Relaxed structures: Fm-3m LaTe(100) on R-3m CdCN2(01-12)

5 cells of LaTe(100) on 6 of CdCN2(01-12), with [031] along [01-1-1]; the film is strained by +3.7% and +3.1% in the plane and −0.8% along its normal. The learned potential PET-MAD placed the film on the substrate, for up to three pairs of terminations. DFT then relaxed up to 6 Å on each side of the interface, with the rest of the substrate held and the rest of the film rigid, and the same atoms of each slab alone.

The strained slab of Fm-3m LaTe(100) alone (20 La and 20 Te atoms), relaxed in r2SCAN+rVV10:
40
Lattice="0 10.5452 0 -10.5986 0 0 0 0 23.04" pbc="T T F"
Te -7.525 0.022 6.532
Te -3.288 2.133 6.53
Te -9.641 4.245 6.53
Te -5.41 6.354 6.537
Te -1.17 8.463 6.53
La -0.106 1.08 6.91
La -6.465 3.184 6.909
La -2.222 5.296 6.91
La -8.594 7.409 6.909
La -4.348 9.52 6.908
La -7.553 0.046 9.836
La -3.288 2.162 9.834
La -9.663 4.232 9.834
La -5.381 6.346 9.839
La -1.17 8.469 9.834
Te -0.129 1.083 9.996
Te -6.476 3.2 9.994
Te -2.219 5.309 9.997
Te -8.581 7.417 9.993
Te -4.35 9.523 9.992
Te -7.534 0.048 13.061
Te -3.295 2.157 13.061
Te -9.654 4.266 13.061
Te -5.414 6.375 13.061
Te -1.175 8.484 13.061
La -0.113 1.1 13.187
La -6.472 3.209 13.187
La -2.232 5.318 13.187
La -8.592 7.427 13.187
La -4.352 9.536 13.187
La -7.528 0.035 16.113
La -3.289 2.143 16.113
La -9.648 4.253 16.113
La -5.409 6.362 16.113
La -1.169 8.471 16.113
Te -0.107 1.09 16.48
Te -6.466 3.199 16.48
Te -2.226 5.308 16.48
Te -8.586 7.417 16.48
Te -4.346 9.526 16.48
